Relaxed structures from a DFT study of an O vacancy holding one H in amorphous In-Zn oxide (In:Zn = 1:3)

They can include metastable forms and reference structures, such as a clean host or a free molecule. Learned potentials proposed many of the starting structures, and made any amorphous part.

A periodic cell (HIn18O80Zn54, charge +1), relaxed in r2SCAN:
153
Lattice="12.4215 0 0 0 12.4215 0 0 0 12.4215" pbc="T T T"
In 9.121 1.049 0.071
Zn 7.269 4.176 0.118
O 3.216 7.332 0.156
Zn 1.263 7.559 0.22
Zn 1.493 2.516 0.267
O 10.354 6.625 0.263
Zn 4.786 11.15 0.27
O 0.819 9.573 0.444
O 10.532 11.813 0.358
O 5.999 0.325 0.636
O 1.756 4.462 0.601
Zn 10.457 4.606 0.626
In 3.78 5.237 0.56
O 0.393 0.956 0.837
O 5.46 9.283 0.811
In 4.727 1.908 1.036
O 7.629 7.038 1.536
O 8.265 10.698 1.483
In 2.038 12.183 1.507
O 2.775 1.766 1.638
O 8.667 4.304 1.59
O 11.606 3.517 1.726
O 5.247 3.765 1.756
O 0.495 6.889 1.846
Zn 11.072 7.481 1.803
Zn 6.189 5.799 2.03
In 4.048 8.329 2.044
O 8.66 1.192 2.068
In 7.174 9.005 2.089
O 3.829 11.268 2.122
Zn 10.152 11.087 2.179
Zn 7.227 12.273 2.155
Zn 11.662 1.639 2.295
In 0.628 4.9 2.442
O 4.344 6.276 2.429
Zn 0.591 9.415 2.449
O 11.053 9.357 2.501
Zn 8.767 5.91 2.793
Zn 8.492 2.937 2.958
O 2.317 8.684 3.12
O 1.159 11.23 3.177
O 10.843 0.058 3.357
O 10.376 6.621 3.424
Zn 2.267 2.361 3.515
Zn 5.133 3.094 3.537
O 2.394 4.316 3.472
O 5.607 8.666 3.603
Zn 4.491 12.32 3.629
O 8.253 8.908 3.836
O 0.467 1.803 3.886
O 7.127 5.764 3.891
O 6.446 11.991 3.891
O 6.935 2.539 4.096
Zn 2.67 10.361 4.122
O 3.961 1.653 4.16
Zn 3.843 5.577 4.151
Zn 9.437 0.731 4.393
In 10.156 8.584 4.432
Zn 0.138 12.35 4.406
O 12.361 4.719 4.511
O 9.67 2.722 4.617
Zn 11.63 2.957 4.841
Zn 1.642 7.792 4.755
Zn 5.931 10.249 4.768
In 7.138 7.583 5.048
O 4.841 4.247 5.128
Zn 6.817 4.296 5.057
O 12.162 8.076 5.085
O 4.164 11.059 5.127
Zn 11.305 6.198 5.159
Zn 6.648 0.975 5.279
Zn 1.695 4.575 5.359
O 2.654 6.381 5.584
O 9.167 7.067 5.883
O 1.999 9.435 5.873
O 10.322 10.053 5.926
O 8.452 0.443 6.036
Zn 4.024 2.637 5.966
O 7.049 9.582 6.237
O 0.274 11.882 6.244
In 12.386 9.808 6.349
O 2.238 3.095 6.383
O 5.699 6.916 6.576
O 5.392 1.498 6.782
O 11.278 2.431 6.783
In 9.187 2.751 6.758
O 7.389 3.858 6.825
Zn 3.406 10.431 6.769
Zn 3.727 7.396 6.95
In 8.696 10.851 6.901
O 11.768 5.856 7.06
Zn 11.545 0.568 7.276
Zn 6.499 5.464 7.616
Zn 1.103 5.942 7.78
In 9.652 6.427 7.785
O 4.438 9.106 7.807
Zn 11.65 4.018 7.894
In 6.422 8.471 8.03
Zn 1.798 2.628 8.151
Zn 4.345 0.602 8.268
In 6.54 2.462 8.306
O 9.791 4.371 8.303
O 10.214 11.855 8.265
O 2.414 7.079 8.444
O 0.254 9.8 8.434
O 3.123 11.549 8.374
O 0.582 1.075 8.63
O 7.659 6.807 8.576
O 8.563 2.081 8.725
O 0.886 4.24 8.849
O 7.869 9.969 8.774
Zn 1.248 11.596 8.794
O 3.361 2.082 9.144
O 5.827 4.293 9.111
O 6.037 0.635 9.336
O 10.448 7.516 9.336
Zn 0.982 8.281 9.365
Zn 11.176 10.589 9.419
H 0.177 1.326 9.472
Zn 3.987 10.097 9.47
Zn 9.312 0.506 9.587
Zn 6.829 11.29 9.79
Zn 8.985 8.639 9.87
O 5.423 7.493 10.011
Zn 4.239 3.658 10.062
In 9.402 3.579 10.258
O 2.53 9.127 10.323
Zn 6.543 5.858 10.355
In 3.394 7.141 10.406
O 0.271 11.483 10.597
O 3.159 5.074 10.78
O 0.675 6.872 10.826
O 5.346 10.514 10.758
Zn 2.986 1.279 10.909
O 10.442 1.612 10.873
In 0.983 4.647 10.939
Zn 11.078 6.554 10.859
O 10.275 9.811 10.899
O 8.159 12.142 11.03
O 11.192 4.528 11.128
O 8.287 5.255 11.078
Zn 6.412 1.212 11.197
O 4.686 2.272 11.437
Zn 5.967 8.725 11.43
Zn 1.844 10.514 11.441
O 7.907 8.648 11.516
Zn 11.886 0.51 11.641
O 7.851 2.542 11.622
O 2.979 12.007 11.943
Zn 8.741 10.468 11.994
Zn 8.477 6.893 12.217
Zn 11.588 10.213 12.199
O 5.79 5.449 12.26

A periodic cell (HIn18O80Zn54, charge +1), relaxed in HSE06:
153
Lattice="12.4215 0 0 0 12.4215 0 0 0 12.4215" pbc="T T T"
In 9.114 1.04 0.036
Zn 7.29 4.165 0.126
O 3.22 7.32 0.159
Zn 1.266 7.531 0.221
Zn 1.448 2.525 0.278
O 10.364 6.626 0.267
Zn 4.773 11.158 0.274
O 10.516 11.803 0.343
O 0.798 9.545 0.42
O 5.973 0.344 0.636
O 1.766 4.491 0.616
Zn 10.468 4.608 0.63
In 3.781 5.231 0.566
O 5.448 9.286 0.823
O 0.369 0.932 0.864
In 4.681 1.905 1.005
O 7.63 7.051 1.536
O 8.25 10.691 1.483
In 2.039 12.206 1.503
O 2.752 1.777 1.642
O 8.675 4.305 1.605
O 11.63 3.527 1.727
O 5.218 3.729 1.749
Zn 11.078 7.483 1.817
O 0.494 6.884 1.855
O 8.659 1.198 2.01
Zn 6.193 5.812 2.027
In 4.056 8.312 2.043
In 7.172 9.005 2.092
O 3.816 11.301 2.127
Zn 7.225 12.287 2.139
Zn 10.145 11.094 2.17
Zn 11.663 1.644 2.309
In 0.633 4.908 2.447
O 4.349 6.271 2.421
Zn 0.598 9.43 2.423
O 11.055 9.365 2.511
Zn 8.765 5.921 2.794
Zn 8.503 2.907 2.953
O 2.33 8.688 3.103
O 1.163 11.237 3.154
O 10.815 0.062 3.366
O 10.37 6.636 3.432
Zn 2.261 2.37 3.522
Zn 5.143 3.073 3.531
O 2.38 4.323 3.475
O 5.619 8.658 3.589
Zn 4.499 12.321 3.643
O 8.26 8.884 3.83
O 0.459 1.806 3.902
O 7.132 5.769 3.894
O 6.45 11.995 3.882
O 6.946 2.536 4.098
Zn 3.842 5.573 4.142
Zn 2.676 10.368 4.097
O 3.953 1.652 4.159
In 10.16 8.586 4.428
Zn 0.134 12.344 4.38
Zn 9.462 0.718 4.467
O 12.353 4.728 4.515
O 9.669 2.709 4.646
Zn 1.647 7.821 4.757
Zn 5.942 10.242 4.751
Zn 11.636 2.966 4.862
Zn 6.81 4.292 5.05
In 7.158 7.575 5.047
O 4.845 4.243 5.105
O 12.16 8.086 5.094
O 4.174 11.039 5.119
Zn 11.31 6.212 5.173
Zn 6.658 0.971 5.283
Zn 1.694 4.6 5.352
O 2.665 6.401 5.567
O 9.183 7.048 5.89
O 1.978 9.472 5.854
Zn 4.023 2.647 5.955
O 10.307 10.015 5.951
O 8.433 0.393 6.054
O 7.06 9.562 6.223
O 0.218 11.877 6.217
In 12.374 9.813 6.35
O 2.243 3.128 6.384
O 5.725 6.905 6.571
O 5.396 1.514 6.784
O 11.267 2.444 6.807
In 9.199 2.809 6.776
O 7.396 3.87 6.821
Zn 3.413 10.412 6.757
In 8.693 10.831 6.904
Zn 3.748 7.363 6.956
O 11.783 5.862 7.081
Zn 11.537 0.571 7.284
Zn 6.531 5.473 7.642
Zn 1.105 5.928 7.839
In 9.663 6.446 7.791
O 4.452 9.088 7.798
Zn 11.646 4.035 7.914
In 6.43 8.471 8.005
Zn 1.802 2.627 8.139
Zn 4.354 0.604 8.283
In 6.546 2.465 8.291
O 9.786 4.396 8.316
O 10.204 11.858 8.268
O 0.258 9.798 8.426
O 3.14 11.534 8.362
O 2.429 7.074 8.455
O 0.597 1.055 8.612
O 7.671 6.841 8.571
O 8.563 2.109 8.71
O 7.851 9.973 8.755
Zn 1.266 11.582 8.792
O 0.885 4.225 8.866
O 3.365 2.083 9.122
O 5.837 4.281 9.11
O 6.058 0.649 9.324
O 10.438 7.504 9.351
Zn 1.006 8.289 9.369
Zn 11.18 10.597 9.409
H 0.219 1.308 9.46
Zn 3.991 10.076 9.459
Zn 9.303 0.528 9.573
Zn 6.824 11.292 9.794
Zn 8.971 8.636 9.867
Zn 4.235 3.651 10.05
O 5.41 7.476 10.034
In 9.395 3.592 10.263
O 2.539 9.12 10.333
Zn 6.515 5.843 10.389
In 3.39 7.129 10.421
O 0.273 11.484 10.594
O 3.171 5.071 10.787
O 0.69 6.84 10.818
O 5.344 10.508 10.751
Zn 2.91 1.336 10.913
O 10.434 1.615 10.871
Zn 11.097 6.537 10.863
O 10.268 9.813 10.876
In 1.001 4.607 10.951
O 8.158 12.141 11.018
O 11.187 4.514 11.127
O 8.277 5.257 11.081
Zn 6.395 1.226 11.193
O 4.668 2.265 11.422
Zn 5.967 8.732 11.435
O 7.905 8.646 11.517
Zn 1.844 10.507 11.454
Zn 11.891 0.521 11.643
O 7.857 2.543 11.599
Zn 8.745 10.468 11.991
O 2.962 12.011 11.95
Zn 8.49 6.897 12.226
Zn 11.585 10.226 12.171
O 5.794 5.431 12.297

A periodic cell (HIn18O80Zn54, charge +1), relaxed in r2SCAN:
153
Lattice="12.4215 0 0 0 12.4215 0 0 0 12.4215" pbc="T T T"
In 9.275 1.068 0.094
O 3.156 7.36 0.121
Zn 7.33 4.087 0.23
Zn 1.217 7.696 0.194
O 10.328 6.638 0.257
Zn 4.793 11.158 0.347
O 1.483 4.52 0.405
O 0.341 0.943 0.462
In 3.612 5.308 0.488
O 0.839 9.7 0.469
O 10.424 11.789 0.518
Zn 10.522 4.579 0.59
O 5.849 0.425 0.706
Zn 1.114 2.687 0.732
O 5.417 9.267 0.811
In 4.682 2.207 1.036
H 3.759 3.799 1.432
In 1.963 12.16 1.385
O 7.552 6.948 1.527
O 8.157 10.676 1.531
O 2.677 1.709 1.574
O 11.741 3.38 1.642
O 8.854 4.302 1.591
O 0.467 6.937 1.795
Zn 11.025 7.536 1.771
O 6.204 3.445 1.925
Zn 6.15 5.629 2.036
O 8.655 1.196 2.102
In 4.038 8.305 2.071
In 7.145 8.931 2.073
O 3.728 11.217 2.127
Zn 7.173 12.318 2.105
Zn 11.621 1.415 2.198
Zn 10.043 11.01 2.271
O 4.328 6.242 2.414
In 0.486 4.998 2.494
Zn 0.57 9.445 2.458
O 11.043 9.342 2.56
Zn 8.768 5.899 2.794
Zn 8.295 2.962 2.905
O 2.291 8.67 3.121
O 1.113 11.283 3.134
O 10.813 0.007 3.393
Zn 2.26 2.345 3.449
O 2.264 4.313 3.435
O 10.432 6.559 3.374
Zn 5.346 2.949 3.583
O 5.601 8.652 3.614
Zn 4.469 12.315 3.564
O 0.449 1.758 3.788
O 8.283 8.78 3.783
O 7.144 5.722 3.919
O 6.413 12.002 3.871
Zn 2.663 10.401 4.045
O 3.966 1.673 4.088
Zn 3.769 5.51 4.095
Zn 9.338 0.812 4.286
O 7.061 2.498 4.383
In 10.176 8.525 4.444
O 12.296 4.677 4.538
Zn 0.112 12.348 4.454
O 9.678 2.745 4.617
Zn 11.612 2.871 4.805
Zn 1.649 7.79 4.783
Zn 5.922 10.252 4.75
O 4.812 4.199 5.033
In 7.143 7.547 5.039
O 12.168 8.035 5.123
O 4.157 11.075 5.108
Zn 6.788 4.335 5.167
Zn 11.242 6.157 5.2
Zn 6.637 0.868 5.364
Zn 1.635 4.489 5.36
O 2.628 6.328 5.589
O 1.977 9.484 5.808
Zn 3.979 2.647 5.931
O 9.242 6.979 5.854
O 10.317 10.015 5.918
O 8.466 0.404 6.023
O 7.086 9.568 6.19
In 12.375 9.837 6.317
O 0.259 11.932 6.305
O 2.221 3.091 6.487
O 5.731 6.878 6.595
In 9.164 2.731 6.723
Zn 3.403 10.392 6.733
O 5.356 1.52 6.793
O 11.282 2.424 6.796
O 7.378 3.894 6.921
Zn 3.782 7.316 6.934
In 8.732 10.87 6.902
O 11.798 5.832 7.09
Zn 11.603 0.626 7.469
Zn 1.166 5.881 7.709
Zn 6.583 5.509 7.758
In 9.697 6.446 7.801
O 4.453 9.081 7.784
Zn 11.642 3.997 7.905
In 6.454 8.503 7.992
Zn 4.324 0.597 8.169
Zn 1.656 2.468 8.215
O 9.784 4.382 8.315
O 3.128 11.539 8.341
O 10.214 11.833 8.308
In 6.513 2.472 8.351
O 2.43 7.059 8.409
O 0.265 9.814 8.383
O 7.732 6.911 8.551
O 8.537 2.059 8.7
Zn 1.22 11.663 8.707
O 7.846 10.018 8.766
O 0.501 1.069 8.944
O 0.888 4.22 8.87
O 3.315 2.034 9.181
O 5.775 4.3 9.153
O 10.452 7.614 9.312
Zn 1.003 8.306 9.278
O 5.96 0.662 9.398
Zn 4.029 10.114 9.434
Zn 11.174 10.504 9.412
Zn 9.295 0.505 9.601
Zn 6.834 11.333 9.81
Zn 8.958 8.694 9.898
Zn 4.156 3.649 10.052
O 5.45 7.442 10.054
In 9.372 3.588 10.245
O 2.57 9.119 10.25
In 3.411 7.169 10.357
Zn 6.4 5.747 10.531
O 0.281 11.386 10.589
O 3.088 5.107 10.723
Zn 3.457 0.941 10.755
O 10.45 1.664 10.825
In 0.885 4.885 10.842
O 0.611 7.029 10.798
O 5.356 10.518 10.754
Zn 12.225 0.854 10.883
Zn 11.007 6.696 10.875
O 10.286 9.837 10.95
O 11.164 4.597 11.095
O 8.212 5.227 11.101
O 8.148 12.17 11.076
Zn 6.479 1.198 11.307
O 4.723 2.295 11.409
Zn 5.981 8.746 11.425
Zn 1.861 10.468 11.367
O 7.938 2.514 11.646
O 7.911 8.652 11.562
O 3.032 11.934 11.888
Zn 8.777 10.493 12.064
Zn 8.435 6.857 12.224
Zn 11.652 10.543 12.165
O 5.693 5.277 12.339

A periodic cell (HIn18O80Zn54, charge +1), relaxed in HSE06:
153
Lattice="12.4215 0 0 0 12.4215 0 0 0 12.4215" pbc="T T T"
In 9.269 1.048 0.056
O 3.157 7.336 0.123
Zn 7.345 4.075 0.235
Zn 1.218 7.666 0.202
O 10.33 6.648 0.264
O 1.491 4.517 0.395
O 0.806 9.653 0.446
Zn 4.788 11.161 0.365
O 0.345 0.95 0.468
In 3.619 5.296 0.482
O 10.415 11.775 0.494
Zn 10.519 4.593 0.601
O 5.84 0.435 0.703
Zn 1.111 2.695 0.746
O 5.404 9.267 0.822
In 4.685 2.221 1.024
H 3.749 3.804 1.449
In 1.98 12.199 1.387
O 7.544 6.957 1.528
O 8.148 10.665 1.527
O 2.689 1.731 1.571
O 8.85 4.306 1.606
O 11.748 3.399 1.654
O 0.466 6.903 1.801
Zn 11.038 7.529 1.791
O 6.19 3.425 1.925
O 8.668 1.2 2.038
Zn 6.153 5.625 2.037
In 4.046 8.283 2.07
In 7.142 8.929 2.074
O 3.719 11.252 2.136
Zn 7.185 12.327 2.096
Zn 11.618 1.425 2.204
Zn 10.042 11.014 2.256
O 4.333 6.239 2.406
Zn 0.572 9.476 2.432
In 0.491 4.989 2.51
O 11.045 9.347 2.571
Zn 8.765 5.909 2.797
Zn 8.301 2.928 2.892
O 2.299 8.677 3.094
O 1.118 11.302 3.102
O 10.796 0.016 3.389
O 2.26 4.317 3.439
O 10.423 6.573 3.388
Zn 2.263 2.352 3.452
Zn 5.351 2.943 3.595
O 5.609 8.648 3.6
Zn 4.48 12.324 3.581
O 0.445 1.768 3.791
O 8.287 8.761 3.776
O 7.146 5.729 3.925
O 6.419 12.01 3.862
Zn 2.674 10.405 4.014
O 3.961 1.68 4.096
Zn 3.774 5.513 4.09
Zn 9.38 0.794 4.376
O 7.073 2.499 4.38
In 10.175 8.524 4.444
Zn 0.113 12.348 4.428
O 12.297 4.687 4.545
O 9.684 2.726 4.661
Zn 5.932 10.251 4.731
Zn 11.622 2.884 4.832
Zn 1.647 7.818 4.772
O 4.817 4.204 5.028
In 7.151 7.544 5.029
O 12.164 8.045 5.131
O 4.165 11.061 5.097
Zn 6.791 4.332 5.162
Zn 11.255 6.173 5.217
Zn 6.65 0.872 5.365
Zn 1.645 4.519 5.359
O 2.639 6.351 5.565
O 1.959 9.516 5.783
Zn 3.975 2.664 5.931
O 9.254 6.973 5.864
O 10.309 9.989 5.932
O 8.445 0.351 6.039
O 7.093 9.552 6.171
In 12.367 9.841 6.315
O 0.219 11.926 6.276
O 2.225 3.129 6.506
O 5.743 6.875 6.582
Zn 3.402 10.385 6.718
O 5.358 1.537 6.796
O 11.281 2.44 6.824
In 9.183 2.796 6.751
O 7.386 3.909 6.92
Zn 3.789 7.298 6.931
In 8.732 10.847 6.902
O 11.813 5.833 7.113
Zn 11.603 0.624 7.467
Zn 6.586 5.518 7.768
Zn 1.168 5.86 7.768
In 9.694 6.458 7.803
O 4.461 9.071 7.771
Zn 11.638 4.012 7.934
In 6.457 8.507 7.954
Zn 4.332 0.603 8.174
Zn 1.658 2.467 8.224
In 6.52 2.479 8.335
O 9.777 4.403 8.332
O 3.142 11.532 8.332
O 10.206 11.832 8.302
O 2.441 7.05 8.419
O 0.27 9.81 8.372
O 7.728 6.938 8.535
O 8.536 2.084 8.685
O 7.824 10.022 8.742
Zn 1.234 11.653 8.715
O 0.506 1.051 8.936
O 0.881 4.206 8.911
O 5.775 4.287 9.145
O 3.311 2.019 9.189
O 10.429 7.6 9.319
Zn 1.024 8.312 9.278
O 5.97 0.68 9.39
Zn 4.025 10.092 9.421
Zn 11.174 10.507 9.394
Zn 9.287 0.522 9.579
Zn 6.822 11.334 9.806
Zn 8.933 8.689 9.888
Zn 4.153 3.641 10.045
O 5.435 7.423 10.079
In 9.367 3.6 10.255
O 2.576 9.107 10.263
In 3.41 7.157 10.368
Zn 6.383 5.729 10.55
O 0.285 11.374 10.587
O 3.09 5.103 10.726
O 5.348 10.517 10.744
Zn 3.464 0.933 10.768
O 10.447 1.664 10.815
O 0.61 7.014 10.792
Zn 12.216 0.837 10.881
In 0.883 4.889 10.863
Zn 11.008 6.689 10.877
O 10.268 9.838 10.919
O 11.16 4.59 11.102
O 8.209 5.23 11.104
O 8.144 12.171 11.057
Zn 6.479 1.204 11.303
O 4.715 2.294 11.41
Zn 5.973 8.752 11.426
Zn 1.854 10.449 11.389
O 7.948 2.516 11.625
O 7.902 8.651 11.559
O 3.015 11.926 11.898
Zn 8.771 10.489 12.054
Zn 11.634 10.52 12.137
Zn 8.438 6.863 12.234
O 5.695 5.253 12.355
